Relaxed structures: Ti3Co2Ga3

In Ti3Co2Ga3, every Ti atom was replaced by V, Zr, Hf or Ta. Each began in the structure of Ti3Co2Ga3, and the atoms and the lattice relaxed within its symmetry.

Ti3Co2Ga3 (P-62m), relaxed in PBEsol (VASP):
{"group": "P-62m", "cell": {"a": 6.596, "c": 2.958}, "sites": [["Co", "2d", "1/3", "2/3", 0.5], ["Ga", "3g", 0, 0.7648, 0.5], ["Ti", "3f", 0, 0.4194, 0]]}

V3Co2Ga3 (P-62m), relaxed in PBEsol (VASP):
{"group": "P-62m", "cell": {"a": 6.65, "c": 2.671}, "sites": [["Co", "2d", "1/3", "2/3", 0.5], ["Ga", "3g", 0, 0.7569, 0.5], ["V", "3f", 0, 0.3974, 0]]}

Zr3Co2Ga3 (P-62m), relaxed in PBEsol (VASP):
{"group": "P-62m", "cell": {"a": 6.775, "c": 3.276}, "sites": [["Co", "2d", "1/3", "2/3", 0.5], ["Ga", "3g", 0, 0.7652, 0.5], ["Zr", "3f", 0, 0.4195, 0]]}

Hf3Co2Ga3 (P-62m), relaxed in PBEsol (VASP):
{"group": "P-62m", "cell": {"a": 6.744, "c": 3.223}, "sites": [["Co", "2d", "1/3", "2/3", 0.5], ["Ga", "3g", 0, 0.7652, 0.5], ["Hf", "3f", 0, 0.4198, 0]]}

Ta3Co2Ga3 (P-62m), unstable to distortion according to a learned potential, relaxed in PBEsol (VASP):
{"group": "P-62m", "cell": {"a": 6.722, "c": 3.004}, "sites": [["Co", "2d", "1/3", "2/3", 0.5], ["Ga", "3g", 0, 0.7625, 0.5], ["Ta", "3f", 0, 0.4065, 0]]}

Hf3Co2Ga3 (P-62m), held on the lattice of Ti3Co2Ga3, relaxed in r2SCAN (VASP):
{"group": "P-62m", "cell": {"a": 6.644, "c": 2.968}, "sites": [["Co", "2d", "1/3", "2/3", 0.5], ["Ga", "3g", 0, 0.7725, 0.5], ["Hf", "3f", 0, 0.4175, 0]]}

Hf3Co2Ga3 (P-62m), held on the lattice of Ti3Co2Ga3, relaxed in PBEsol (VASP):
{"group": "P-62m", "cell": {"a": 6.596, "c": 2.958}, "sites": [["Co", "2d", "1/3", "2/3", 0.5], ["Ga", "3g", 0, 0.7726, 0.5], ["Hf", "3f", 0, 0.4175, 0]]}
